Relaxed structures: Fm-3m Pt(111) on Pnma CaH2(100)

15 cells of Pt(111) on 4 of CaH2(100), with [31-4] along [021]; the film is strained by −2.0% and −2.8% in the plane and +3.4% along its normal. The learned potential PET-MAD placed the film on the substrate, for up to three pairs of terminations. DFT then relaxed up to 6 Å on each side of the interface, with the rest of the substrate held and the rest of the film rigid, and the same atoms of each slab alone.

The interface (Ca56H112Pt90), relaxed in r2SCAN+rVV10:
258
Lattice="7.0857 6.7632 0 -7.0857 6.7632 0 0 0 46.08" pbc="T T F"
H -4.426 5.528 6.534
H -0.883 5.528 6.534
H 2.66 5.528 6.534
H -0.883 12.291 6.534
H -0.886 2.774 6.769
H 2.657 2.774 6.769
H -0.886 9.537 6.769
H 2.657 9.537 6.769
Ca -2.656 4.23 7.374
Ca 0.887 4.23 7.374
Ca 4.43 4.23 7.374
Ca 0.887 10.993 7.374
Ca -4.429 7.483 7.712
Ca -0.886 7.483 7.712
Ca 2.657 7.483 7.712
Ca 6.2 7.483 7.712
H -6.2 6.343 8.262
H -2.657 6.343 8.262
H 0.886 6.343 8.262
H 4.429 6.343 8.262
H 0.888 2.196 8.86
H -2.655 8.959 8.86
H 0.888 8.959 8.86
H 4.431 8.959 8.86
H -4.43 4.6 9.207
H -0.887 4.6 9.207
H 2.656 4.599 9.207
H -0.887 11.363 9.207
H -4.43 7.25 9.94
H -0.887 7.25 9.94
H 2.656 7.25 9.94
H 6.199 7.25 9.94
Ca -6.202 5.99 10.468
Ca -2.659 5.99 10.468
Ca 0.884 5.99 10.468
Ca 4.427 5.99 10.468
Ca -0.886 2.64 10.554
Ca 2.656 2.64 10.554
Ca -0.886 9.403 10.554
Ca 2.656 9.403 10.554
H -2.657 3.857 11.161
H 0.885 3.857 11.161
H -2.657 10.62 11.161
H 0.885 10.62 11.161
H 0.886 1.189 11.82
H -2.657 7.952 11.82
H 0.886 7.952 11.82
H 4.428 7.952 11.82
H -4.429 5.575 12.136
H -0.886 5.575 12.136
H 2.657 5.575 12.136
H -0.886 12.338 12.136
H -0.886 2.895 12.823
H 2.657 2.894 12.823
H -0.886 9.658 12.823
H 2.657 9.658 12.823
Ca -2.657 4.141 13.388
Ca 0.886 4.141 13.388
Ca -2.657 10.904 13.388
Ca 0.886 10.904 13.388
Ca -4.429 7.523 13.511
Ca -0.886 7.523 13.511
Ca 2.657 7.522 13.511
Ca 6.2 7.523 13.511
H -6.2 6.276 14.075
H -2.657 6.276 14.075
H 0.886 6.276 14.075
H 4.428 6.276 14.075
H 0.886 2.193 14.762
H -2.657 8.956 14.762
H 0.886 8.956 14.762
H 4.428 8.956 14.762
H -4.429 4.57 15.079
H -0.886 4.57 15.079
H 2.657 4.57 15.079
H -0.886 11.333 15.079
H -4.429 7.25 15.765
H -0.886 7.25 15.765
H 2.657 7.25 15.765
H 6.2 7.25 15.765
Ca -6.2 6.004 16.33
Ca -2.657 6.004 16.33
Ca 0.886 6.004 16.33
Ca 4.428 6.004 16.33
Ca -0.886 2.622 16.453
Ca 2.657 2.622 16.453
Ca -0.886 9.386 16.453
Ca 2.657 9.386 16.453
H -2.657 3.869 17.018
H 0.886 3.869 17.018
H -2.657 10.632 17.018
H 0.886 10.632 17.018
H 0.886 1.189 17.704
H -2.657 7.952 17.704
H 0.886 7.952 17.704
H 4.428 7.952 17.704
H -4.429 5.575 18.021
H -0.886 5.575 18.021
H 2.657 5.575 18.021
H -0.886 12.338 18.021
H -0.886 2.895 18.708
H 2.657 2.894 18.708
H -0.886 9.658 18.708
H 2.657 9.658 18.708
Ca -2.657 4.141 19.272
Ca 0.886 4.141 19.272
Ca -2.657 10.904 19.272
Ca 0.886 10.904 19.272
Ca -4.429 7.523 19.395
Ca -0.886 7.523 19.395
Ca 2.657 7.522 19.395
Ca 6.2 7.523 19.395
H -6.2 6.276 19.96
H -2.657 6.276 19.96
H 0.886 6.276 19.96
H 4.428 6.276 19.96
H 0.886 2.193 20.647
H -2.657 8.956 20.647
H 0.886 8.956 20.647
H 4.428 8.956 20.647
H -4.429 4.57 20.963
H -0.886 4.57 20.963
H 2.657 4.57 20.963
H -0.886 11.333 20.963
H -4.437 7.208 21.695
H -0.859 7.24 21.687
H 2.683 7.252 21.656
H 6.186 7.263 21.695
Ca -6.228 5.956 22.208
Ca 0.936 5.994 22.185
Ca 4.427 5.995 22.214
Ca 2.673 2.599 22.294
Ca -0.881 2.68 22.295
Ca -2.633 6.014 22.282
Ca -0.91 9.399 22.294
Ca 2.64 9.384 22.349
H 0.942 3.843 22.806
H -2.676 10.65 22.841
H -2.684 3.875 22.906
H 0.849 10.574 22.864
H -2.648 8.179 23.479
H 0.885 1.156 23.603
H 0.951 7.878 23.657
H 4.388 7.862 23.679
H -0.526 5.53 23.85
H -0.878 12.308 23.928
H -4.851 5.488 23.993
H 2.693 5.557 24.018
H 2.623 2.783 24.517
H -0.904 2.932 24.494
H -0.882 9.589 24.512
H -2.664 6.172 24.551
H 2.635 9.606 24.576
Ca 0.941 4.119 25.055
Ca -0.952 7.412 25.092
Ca 6.232 7.559 25.114
Ca -2.7 10.717 25.114
Ca -2.741 4.126 25.221
Ca -4.365 7.375 25.169
Ca 0.847 10.796 25.185
Ca 2.655 7.518 25.354
H 4.809 5.978 26.067
H 0.675 6.072 26.105
H -6.278 6.483 26.2
H 0.688 8.606 26.19
H 4.662 8.69 26.239
H 0.589 2.344 26.305
H -2.656 8.463 26.81
Pt 5.164 5.705 27.597
Pt 0.488 2.96 27.748
Pt 2.83 4.358 27.675
Pt -4.217 5.664 27.691
Pt 0.49 5.719 27.653
Pt -6.564 6.984 27.694
Pt -1.912 7.019 27.749
Pt 5.141 8.437 27.741
Pt -1.861 9.787 27.718
Pt 0.498 8.444 27.763
Pt 2.832 9.791 27.825
Pt -1.881 4.371 27.882
Pt -4.227 8.418 27.858
Pt 0.499 11.114 27.949
Pt 2.835 7.05 28.073
Pt 5.978 7.077 30.018
Pt 1.261 1.648 30.14
Pt -1.096 3.004 30.147
Pt 1.235 4.37 30.072
Pt -1.097 5.747 30.144
Pt -1.114 8.438 30.139
Pt -1.149 11.152 30.104
Pt -3.462 4.378 30.222
Pt -5.817 5.729 30.217
Pt 3.616 5.698 30.236
Pt -3.467 7.073 30.201
Pt 1.236 7.084 30.214
Pt -3.478 9.793 30.191
Pt 1.253 9.786 30.243
Pt 3.628 8.442 30.257
Pt -0.314 1.662 32.468
Pt -2.66 3.021 32.526
Pt 2.034 3.027 32.488
Pt -0.31 4.373 32.481
Pt 4.414 4.376 32.51
Pt -2.664 5.736 32.51
Pt 2.039 5.715 32.517
Pt -5.041 7.092 32.529
Pt -0.315 7.084 32.5
Pt 4.428 7.076 32.514
Pt -2.673 8.442 32.507
Pt -0.325 9.796 32.499
Pt 2.051 11.148 32.545
Pt -0.323 12.5 32.471
Pt 2.045 8.431 32.55
Pt 0.49 3.029 34.829
Pt -1.872 4.382 34.829
Pt 2.852 4.382 34.829
Pt -4.234 5.735 34.829
Pt 0.49 5.735 34.829
Pt 5.214 5.735 34.829
Pt -6.595 7.087 34.829
Pt -1.872 7.087 34.829
Pt 2.852 7.087 34.829
Pt -4.234 8.44 34.829
Pt 0.49 8.44 34.829
Pt 5.214 8.44 34.829
Pt -1.872 9.793 34.829
Pt 2.852 9.793 34.829
Pt 0.49 11.145 34.829
Pt 1.276 1.676 37.161
Pt -1.086 3.028 37.161
Pt -3.448 4.381 37.161
Pt 1.276 4.381 37.161
Pt -5.809 5.734 37.161
Pt -1.086 5.734 37.161
Pt 3.638 5.734 37.161
Pt -3.448 7.086 37.161
Pt 1.276 7.086 37.161
Pt 6 7.086 37.161
Pt -1.086 8.439 37.161
Pt 3.638 8.439 37.161
Pt -3.448 9.792 37.161
Pt 1.276 9.792 37.161
Pt -1.086 11.144 37.161
Pt -0.301 1.678 39.536
Pt -2.663 3.031 39.536
Pt 2.061 3.031 39.536
Pt -0.301 4.383 39.536
Pt 4.423 4.383 39.536
Pt -2.663 5.736 39.536
Pt 2.061 5.736 39.536
Pt -5.025 7.089 39.536
Pt -0.301 7.089 39.536
Pt 4.423 7.089 39.536
Pt -2.663 8.441 39.536
Pt 2.061 8.441 39.536
Pt -0.301 9.794 39.536
Pt 2.061 11.147 39.536
Pt -0.301 12.499 39.536

The strained slab of Fm-3m Pt(111) alone (Pt90), relaxed in r2SCAN+rVV10:
90
Lattice="7.0857 6.7632 0 -7.0857 6.7632 0 0 0 25.6" pbc="T T F"
Pt -0.301 1.754 6.93
Pt -2.662 3.107 6.93
Pt 2.061 3.107 6.93
Pt -0.301 4.46 6.93
Pt 4.423 4.459 6.93
Pt -2.662 5.812 6.93
Pt 2.061 5.812 6.93
Pt -5.024 7.165 6.93
Pt -0.301 7.165 6.93
Pt 4.423 7.165 6.93
Pt -2.662 8.517 6.93
Pt 2.061 8.517 6.931
Pt -0.3 9.87 6.93
Pt 2.061 11.223 6.93
Pt -0.301 12.575 6.93
Pt 0.686 0.727 9.298
Pt -1.676 2.08 9.298
Pt 0.686 3.433 9.298
Pt -1.676 4.785 9.298
Pt 3.048 4.785 9.297
Pt -4.038 6.138 9.297
Pt 0.686 6.138 9.297
Pt 5.41 6.138 9.298
Pt -1.676 7.491 9.297
Pt 3.048 7.49 9.298
Pt -4.038 8.843 9.298
Pt 0.686 8.843 9.298
Pt -1.676 10.196 9.297
Pt 3.048 10.196 9.297
Pt 0.686 11.549 9.297
Pt -0.577 1.253 11.644
Pt 1.785 2.606 11.644
Pt -0.577 3.959 11.644
Pt 4.147 3.959 11.644
Pt -2.939 5.311 11.644
Pt 1.785 5.311 11.644
Pt -5.3 6.664 11.644
Pt -0.577 6.664 11.644
Pt 4.147 6.664 11.644
Pt -2.939 8.016 11.644
Pt 1.785 8.016 11.644
Pt -0.577 9.369 11.644
Pt 4.147 9.369 11.644
Pt 1.785 10.722 11.644
Pt -0.576 12.074 11.644
Pt 0.474 3.039 14.002
Pt -1.888 4.392 14.002
Pt 2.836 4.392 14.002
Pt -4.25 5.744 14.002
Pt 0.474 5.744 14.002
Pt 5.198 5.744 14.002
Pt -6.612 7.097 14.002
Pt -1.888 7.097 14.002
Pt 2.836 7.097 14.002
Pt -4.25 8.45 14.002
Pt 0.474 8.45 14.002
Pt 5.198 8.45 14.002
Pt -1.888 9.802 14.002
Pt 2.836 9.802 14.002
Pt 0.474 11.155 14.002
Pt 1.26 1.685 16.334
Pt -1.102 3.038 16.334
Pt -3.464 4.391 16.334
Pt 1.26 4.391 16.334
Pt -5.826 5.743 16.334
Pt -1.102 5.743 16.334
Pt 3.622 5.743 16.334
Pt -3.464 7.096 16.334
Pt 1.26 7.096 16.334
Pt 5.984 7.096 16.334
Pt -1.102 8.449 16.334
Pt 3.622 8.449 16.334
Pt -3.464 9.801 16.334
Pt 1.26 9.801 16.334
Pt -1.102 11.154 16.334
Pt -0.317 1.688 18.709
Pt -2.679 3.041 18.709
Pt 2.045 3.041 18.709
Pt -0.317 4.393 18.709
Pt 4.407 4.393 18.709
Pt -2.679 5.746 18.709
Pt 2.045 5.746 18.709
Pt -5.041 7.098 18.709
Pt -0.317 7.098 18.709
Pt 4.407 7.098 18.709
Pt -2.679 8.451 18.709
Pt 2.045 8.451 18.709
Pt -0.317 9.804 18.709
Pt 2.045 11.156 18.709
Pt -0.317 12.509 18.709
